Relaxed structures: R-3m KHoS2(0001) on I-42d AgAlSe2(101)

8 cells of KHoS2(0001) on 3 of AgAlSe2(101), with [1-100] along [11-1]; the film is strained by +3.1% and −2.7% in the plane and +0.0% along its normal. The learned potential PET-MAD placed the film on the substrate, for up to three pairs of terminations. DFT then relaxed up to 6 Å on each side of the interface, with the rest of the substrate held and the rest of the film rigid, and the same atoms of each slab alone.

The interface (24 Ag, 24 Al, 24 Ho, 24 K, 48 S and 48 Se atoms), relaxed in r2SCAN+rVV10:
192
Lattice="-2.9881 6.2045 0 -14.9403 -6.2045 0 0 0 57.6" pbc="T T F"
Se -11.072 -3.287 7.167
Se -8.084 2.917 7.167
Se -2.108 2.917 7.167
Ag -15.181 -4.767 7.763
Ag -12.193 1.438 7.763
Ag -6.217 1.438 7.763
Ag -15.274 -2.007 8.54
Ag -9.298 -2.007 8.54
Ag -6.31 4.197 8.54
Se -16.297 0.427 9.028
Se -10.321 0.427 9.028
Se -4.345 0.427 9.028
Al -11.871 -3.825 9.312
Al -8.883 2.38 9.312
Al -2.907 2.38 9.312
Se -13.204 -1.959 10.091
Se -7.228 -1.959 10.091
Se -4.24 4.245 10.091
Al -11.952 -0.018 10.735
Al -5.976 -0.018 10.735
Al -2.987 6.187 10.735
Se -13.454 1.778 11.19
Se -7.478 1.777 11.19
Se -1.502 1.778 11.19
Ag -14.94 -2.43 12.036
Ag -8.964 -2.43 12.036
Ag -5.976 3.775 12.036
Se -16.652 -0.519 12.69
Se -10.676 -0.519 12.69
Se -4.7 -0.519 12.69
Ag -11.952 -4.812 13.345
Ag -8.964 1.392 13.345
Ag -2.988 1.392 13.345
Se -13.446 -2.797 14.191
Se -7.47 -2.797 14.191
Se -4.482 3.408 14.191
Al -11.952 -0.991 14.654
Al -5.976 -0.991 14.654
Al -2.988 5.214 14.654
Se -13.228 0.92 15.309
Se -7.252 0.92 15.309
Se -1.276 0.92 15.309
Al -14.94 -3.373 15.964
Al -8.964 -3.373 15.964
Al -5.976 2.831 15.964
Se -16.434 -1.567 16.427
Se -10.458 -1.567 16.427
Se -4.482 -1.567 16.427
Ag -14.94 0.448 17.273
Ag -8.964 0.448 17.273
Ag -2.988 0.448 17.273
Se -13.664 -3.845 17.928
Se -10.676 2.359 17.928
Se -4.7 2.359 17.928
Ag -11.952 -1.934 18.582
Ag -5.976 -1.934 18.582
Ag -2.988 4.27 18.582
Se -13.446 0.081 19.428
Se -7.47 0.082 19.428
Se -1.494 0.081 19.428
Al -14.94 -4.317 19.892
Al -11.952 1.887 19.892
Al -5.976 1.887 19.892
Se -16.216 -2.406 20.547
Se -10.24 -2.406 20.547
Se -7.252 3.798 20.547
Al -14.94 -0.495 21.201
Al -8.964 -0.495 21.201
Al -2.988 -0.495 21.201
Se -13.446 -4.894 21.665
Se -10.458 1.311 21.665
Se -4.482 1.311 21.665
Ag -2.964 3.287 22.613
Ag -11.919 -2.946 22.723
Ag -8.94 3.278 22.659
Se -7.668 -0.938 23.143
Se -4.625 5.314 23.12
Se -13.649 -0.931 23.163
Ag -11.701 0.739 23.928
Ag -5.674 0.659 23.932
Ag -14.608 -5.406 23.978
Se -16.221 -3.373 24.571
Se -7.202 2.775 24.552
Se -10.208 -3.38 24.675
Al -5.911 4.766 25.05
Al -14.857 -1.422 25.19
Al -8.878 -1.407 25.174
Al -9.392 2.514 25.4
Al -12.43 -3.693 25.472
Al -3.32 2.375 25.612
Se -10.194 0.38 26.038
Se -16.17 0.337 26.115
Se -4.232 0.27 26.064
Se -7.219 -1.98 26.739
Se -4.397 4.081 26.716
Se -13.358 -2.087 26.856
K -14.137 0.556 29.171
K -10.446 2.045 29.218
K -6.712 3.698 29.165
K -2.887 5.374 29.226
S -12.203 -3.587 31.124
S -8.472 -2.035 31.122
S -15.565 -1.231 31.124
S -4.734 -0.465 31.12
S -11.854 0.29 31.124
S -8.108 1.859 31.098
S -4.369 3.441 31.091
S -1.001 1.105 31.153
Ho -5.756 1.588 32.535
Ho -13.614 -5.363 32.601
Ho -9.881 -3.825 32.584
Ho -6.146 -2.266 32.571
Ho -13.229 -1.536 32.563
Ho -2.417 -0.708 32.577
Ho -9.488 0.017 32.553
Ho -2.037 3.143 32.556
S -7.162 -0.204 34.045
S -6.782 3.65 34.049
S -14.64 -3.308 34.067
S -10.896 -1.765 34.057
S -14.247 0.542 34.066
S -3.439 1.351 34.052
S -10.51 2.093 34.051
S -3.05 5.205 34.064
K -12.314 -3.587 36.203
K -8.579 -2.036 36.203
K -15.675 -1.26 36.203
K -4.844 -0.485 36.203
K -11.94 0.291 36.203
K -1.109 1.067 36.203
K -8.205 1.842 36.203
K -4.47 3.393 36.203
S -13.669 -5.394 38.367
S -9.934 -3.843 38.367
S -6.199 -2.292 38.367
S -13.295 -1.516 38.367
S -2.464 -0.741 38.367
S -9.56 0.035 38.367
S -5.825 1.586 38.367
S -2.09 3.137 38.367
Ho -14.68 -3.328 39.839
Ho -10.945 -1.777 39.839
Ho -7.21 -0.226 39.839
Ho -14.306 0.55 39.839
Ho -3.475 1.325 39.839
Ho -10.571 2.101 39.839
Ho -6.836 3.652 39.839
Ho -3.101 5.203 39.839
S -12.328 -3.59 41.312
S -8.593 -2.038 41.312
S -15.69 -1.263 41.312
S -4.858 -0.487 41.312
S -11.954 0.288 41.312
S -1.123 1.064 41.312
S -8.219 1.839 41.312
S -4.484 3.391 41.312
K -13.683 -5.396 43.476
K -9.948 -3.845 43.476
K -6.213 -2.294 43.476
K -13.31 -1.519 43.476
K -2.478 -0.743 43.476
K -9.575 0.032 43.476
K -5.84 1.584 43.476
K -2.105 3.135 43.476
S -14.702 -3.348 45.61
S -10.967 -1.797 45.61
S -7.232 -0.246 45.61
S -14.346 0.559 45.612
S -3.497 1.305 45.61
S -10.61 2.11 45.612
S -6.875 3.661 45.612
S -3.14 5.213 45.612
Ho -12.371 -3.575 47.128
Ho -8.636 -2.023 47.128
Ho -15.722 -1.284 47.089
Ho -4.901 -0.472 47.128
Ho -11.987 0.267 47.089
Ho -1.165 1.079 47.128
Ho -8.252 1.818 47.089
Ho -4.517 3.37 47.089
S -13.754 -5.412 48.614
S -10.018 -3.861 48.614
S -6.283 -2.31 48.614
S -13.398 -1.531 48.581
S -2.548 -0.759 48.614
S -9.662 0.02 48.581
S -5.927 1.571 48.581
S -2.192 3.122 48.581
K -14.42 0.504 50.46
K -10.685 2.055 50.46
K -6.95 3.607 50.46
K -3.215 5.158 50.46

The strained slab of R-3m KHoS2(0001) alone (24 Ho, 24 K and 48 S atoms), relaxed in r2SCAN+rVV10:
96
Lattice="-2.9881 6.2045 0 -14.9403 -6.2045 0 0 0 34.56" pbc="T T F"
K -14.171 0.592 6.712
K -10.435 2.143 6.712
K -6.7 3.693 6.712
K -2.965 5.245 6.712
S -15.588 -1.246 8.525
S -11.853 0.305 8.525
S -8.118 1.856 8.525
S -4.383 3.407 8.525
S -12.219 -3.571 8.551
S -8.484 -2.02 8.551
S -4.749 -0.469 8.551
S -1.014 1.082 8.551
Ho -13.626 -5.368 10.027
Ho -9.891 -3.816 10.026
Ho -6.156 -2.265 10.026
Ho -13.235 -1.532 9.997
Ho -2.42 -0.714 10.026
Ho -9.5 0.02 9.998
Ho -5.765 1.57 9.997
Ho -2.03 3.121 9.998
S -14.646 -3.312 11.488
S -10.911 -1.76 11.488
S -7.175 -0.209 11.488
S -14.258 0.542 11.484
S -3.44 1.342 11.488
S -10.523 2.093 11.484
S -6.788 3.644 11.484
S -3.053 5.195 11.484
K -12.318 -3.588 13.644
K -8.583 -2.037 13.644
K -15.68 -1.262 13.644
K -4.848 -0.486 13.644
K -11.945 0.289 13.644
K -1.113 1.065 13.644
K -8.21 1.841 13.644
K -4.475 3.392 13.644
S -13.673 -5.396 15.808
S -9.938 -3.844 15.808
S -6.203 -2.293 15.808
S -13.3 -1.518 15.808
S -2.468 -0.742 15.808
S -9.565 0.034 15.808
S -5.83 1.585 15.808
S -2.095 3.136 15.808
Ho -14.684 -3.33 17.281
Ho -10.949 -1.779 17.281
Ho -7.214 -0.227 17.281
Ho -14.311 0.548 17.281
Ho -3.479 1.324 17.281
Ho -10.576 2.099 17.281
Ho -6.841 3.65 17.281
Ho -3.106 5.202 17.281
S -12.332 -3.591 18.753
S -8.597 -2.04 18.753
S -15.694 -1.264 18.753
S -4.862 -0.489 18.753
S -11.959 0.287 18.753
S -1.127 1.062 18.753
S -8.224 1.838 18.753
S -4.489 3.389 18.753
K -13.688 -5.398 20.918
K -9.953 -3.847 20.918
K -6.218 -2.296 20.918
K -13.314 -1.52 20.918
K -2.483 -0.745 20.918
K -9.579 0.031 20.918
K -5.844 1.582 20.918
K -2.109 3.133 20.918
S -14.707 -3.35 23.051
S -10.972 -1.799 23.051
S -7.237 -0.247 23.051
S -14.35 0.558 23.054
S -3.501 1.304 23.051
S -10.615 2.109 23.054
S -6.88 3.66 23.054
S -3.145 5.211 23.054
Ho -15.726 -1.285 24.53
Ho -11.991 0.266 24.53
Ho -8.256 1.817 24.53
Ho -4.521 3.368 24.53
Ho -12.375 -3.576 24.569
Ho -8.64 -2.025 24.569
Ho -4.905 -0.474 24.569
Ho -1.17 1.077 24.569
S -13.402 -1.533 26.022
S -9.667 0.018 26.022
S -5.932 1.57 26.022
S -2.197 3.121 26.022
S -13.758 -5.414 26.056
S -10.023 -3.863 26.056
S -6.288 -2.312 26.056
S -2.553 -0.76 26.056
K -14.425 0.503 27.901
K -10.689 2.054 27.901
K -6.954 3.605 27.901
K -3.219 5.156 27.901

The interface (24 Ag, 24 Al, 24 Ho, 24 K, 48 S and 48 Se atoms), relaxed in r2SCAN+rVV10:
192
Lattice="-2.9881 6.2045 0 -14.9403 -6.2045 0 0 0 57.6" pbc="T T F"
Se -16.347 0.529 7.174
Se -10.371 0.529 7.174
Se -4.395 0.529 7.174
Se -13.283 -1.838 7.998
Se -7.307 -1.838 7.998
Se -4.319 4.367 7.998
Al -12.325 -3.951 8.282
Al -9.337 2.254 8.282
Al -3.361 2.254 8.282
Al -11.924 -0.061 8.834
Al -5.948 -0.061 8.834
Al -2.96 6.144 8.834
Se -13.302 1.885 9.421
Se -7.326 1.885 9.421
Se -1.349 1.885 9.421
Ag -14.767 -2.226 10.126
Ag -8.791 -2.226 10.126
Ag -5.803 3.979 10.126
Se -16.661 -0.514 10.853
Se -10.685 -0.514 10.853
Se -4.709 -0.514 10.853
Ag -11.941 -4.8 11.44
Ag -8.952 1.404 11.44
Ag -2.976 1.404 11.44
Se -13.446 -2.797 12.343
Se -7.47 -2.797 12.343
Se -4.482 3.408 12.343
Al -11.952 -0.991 12.807
Al -5.976 -0.991 12.807
Al -2.988 5.214 12.807
Se -13.228 0.92 13.462
Se -7.252 0.92 13.462
Se -1.276 0.92 13.462
Al -14.94 -3.373 14.117
Al -8.964 -3.373 14.117
Al -5.976 2.831 14.117
Se -16.434 -1.567 14.58
Se -10.458 -1.567 14.58
Se -4.482 -1.567 14.58
Ag -14.94 0.448 15.426
Ag -8.964 0.448 15.426
Ag -2.988 0.448 15.426
Se -13.664 -3.845 16.081
Se -10.676 2.359 16.081
Se -4.7 2.359 16.081
Ag -11.952 -1.934 16.735
Ag -5.976 -1.934 16.735
Ag -2.988 4.27 16.735
Se -13.446 0.081 17.581
Se -7.47 0.082 17.581
Se -1.494 0.081 17.581
Al -14.94 -4.317 18.045
Al -11.952 1.887 18.045
Al -5.976 1.887 18.045
Se -16.216 -2.406 18.699
Se -10.24 -2.406 18.699
Se -7.252 3.798 18.699
Al -14.94 -0.495 19.354
Al -8.964 -0.495 19.354
Al -2.988 -0.495 19.354
Se -13.446 -4.894 19.818
Se -10.458 1.311 19.818
Se -4.482 1.311 19.818
Ag -11.952 -2.878 20.663
Ag -8.964 3.326 20.663
Ag -2.988 3.326 20.663
Se -13.664 -0.967 21.318
Se -7.688 -0.967 21.318
Se -4.7 5.237 21.318
Ag -6.002 0.957 21.947
Ag -14.899 -5.304 21.998
Ag -11.914 0.921 22.004
Se -10.441 -3.264 22.837
Se -7.504 2.939 22.85
Se -1.488 2.925 22.798
Al -14.922 -1.481 23.268
Al -8.947 -1.46 23.296
Al -6.004 4.736 23.262
Se -4.315 0.45 23.91
Se -16.153 0.461 23.94
Se -10.192 0.486 23.972
Al -2.993 2.334 24.586
Al -11.822 -3.888 24.719
Al -8.88 2.371 24.755
Se -13.284 -1.944 24.983
Se -4.407 4.256 24.995
Se -7.356 -1.897 25.056
Ag -0.278 0.401 25.485
Ag -6.344 0.587 25.544
Ag -12.226 0.452 25.553
Ag -15.219 -2.993 26.087
Ag -9.102 -3.043 26.408
Ag -6.097 3.294 26.563
Se -2.154 1.728 26.685
Se -11.062 -4.475 26.865
Se -8.105 1.899 26.925
K -11.823 -2.086 29.198
K -8.023 -0.617 29.177
K -4.28 0.941 29.195
K -15.466 -3.674 29.341
S -9.468 -2.416 31.037
S -5.719 -0.868 31.047
S -5.34 3.022 31.047
S -13.17 -3.952 31.111
S -16.542 -1.615 31.12
S -12.821 -0.076 31.101
S -1.986 0.689 31.092
S -9.077 1.458 31.056
Ho -10.836 -4.238 32.537
Ho -7.107 -2.701 32.504
Ho -3.377 -1.146 32.521
Ho -10.482 -0.328 32.539
Ho -6.753 1.217 32.525
Ho -14.575 -5.791 32.557
Ho -14.213 -1.868 32.584
Ho -3.017 2.776 32.553
S -15.607 -3.718 34.032
S -11.85 -2.161 34.03
S -8.126 -0.626 33.996
S -15.233 0.186 34.043
S -4.407 0.93 34.004
S -11.49 1.731 34.013
S -7.771 3.27 34.001
S -4.045 4.824 34.023
K -13.287 -3.977 36.169
K -9.552 -2.425 36.169
K -16.649 -1.65 36.169
K -5.817 -0.874 36.169
K -12.914 -0.099 36.169
K -2.082 0.677 36.169
K -9.179 1.452 36.169
K -5.444 3.004 36.169
S -14.643 -5.784 38.333
S -10.908 -4.232 38.333
S -7.172 -2.681 38.333
S -14.269 -1.906 38.333
S -3.437 -1.13 38.333
S -10.534 -0.355 38.333
S -6.799 1.196 38.333
S -3.064 2.748 38.333
Ho -15.653 -3.718 39.806
Ho -11.918 -2.167 39.806
Ho -8.183 -0.616 39.806
Ho -15.28 0.16 39.806
Ho -4.448 0.935 39.806
Ho -11.545 1.711 39.806
Ho -7.81 3.262 39.806
Ho -4.075 4.813 39.806
S -13.302 -3.979 41.278
S -9.566 -2.428 41.278
S -16.663 -1.653 41.278
S -5.831 -0.877 41.278
S -12.928 -0.101 41.278
S -2.096 0.674 41.278
S -9.193 1.45 41.278
S -5.458 3.001 41.278
K -14.657 -5.786 43.442
K -10.922 -4.235 43.442
K -7.187 -2.684 43.442
K -14.283 -1.908 43.442
K -3.452 -1.133 43.442
K -10.548 -0.357 43.442
K -6.813 1.194 43.442
K -3.078 2.745 43.442
S -15.693 -3.708 45.579
S -11.958 -2.157 45.579
S -8.223 -0.606 45.579
S -15.302 0.14 45.576
S -4.487 0.945 45.579
S -11.567 1.691 45.576
S -7.832 3.242 45.576
S -4.097 4.793 45.576
Ho -13.334 -4 47.055
Ho -9.599 -2.449 47.055
Ho -16.706 -1.638 47.094
Ho -5.864 -0.898 47.055
Ho -12.971 -0.087 47.094
Ho -2.129 0.653 47.055
Ho -9.236 1.465 47.094
Ho -5.501 3.016 47.094
S -14.745 -5.799 48.547
S -11.01 -4.248 48.547
S -7.274 -2.696 48.547
S -3.539 -1.145 48.547
S -14.354 -1.924 48.581
S -10.618 -0.373 48.581
S -6.883 1.178 48.581
S -3.148 2.729 48.581
K -15.767 -3.763 50.426
K -12.032 -2.212 50.426
K -8.297 -0.661 50.426
K -4.562 0.89 50.426
